Relaxed point defects in Ta3BeB5 (R32)

Each is one defect in a periodic cell, named by the atoms that it adds and removes. Nearby atoms may have rearranged, and its site needn't be the most stable one. Unless it was free, the lattice is the bulk crystal's, which may come from another functional.

One interstitial H atom (B10Be2HTa6), relaxed in r2SCAN with the lattice free:
19
Lattice="-5.4725 0 0 2.7363 4.7394 0 -5.4725 -3.1595 -6.5777" pbc="T T T"
B -8.213 -1.58 -6.553
B -6.414 -1.529 -6.558
B -3.684 -0.047 -6.558
B -6.333 1.576 -6.558
Be -2.741 1.58 -6.559
B -5.477 0 -6.475
Ta -4.566 -1.578 -4.913
Ta -7.299 0 -4.913
Ta -4.566 1.578 -4.913
Be -8.213 -1.58 -3.314
B -6.318 -1.579 -3.303
B -5.477 0 -3.277
B -3.689 0.06 -3.303
B -6.423 1.518 -3.303
B -2.741 1.58 -3.297
H -0.004 3.159 -1.851
Ta -1.814 0.035 -1.633
Ta -4.542 1.549 -1.633
Ta -1.867 3.155 -1.633
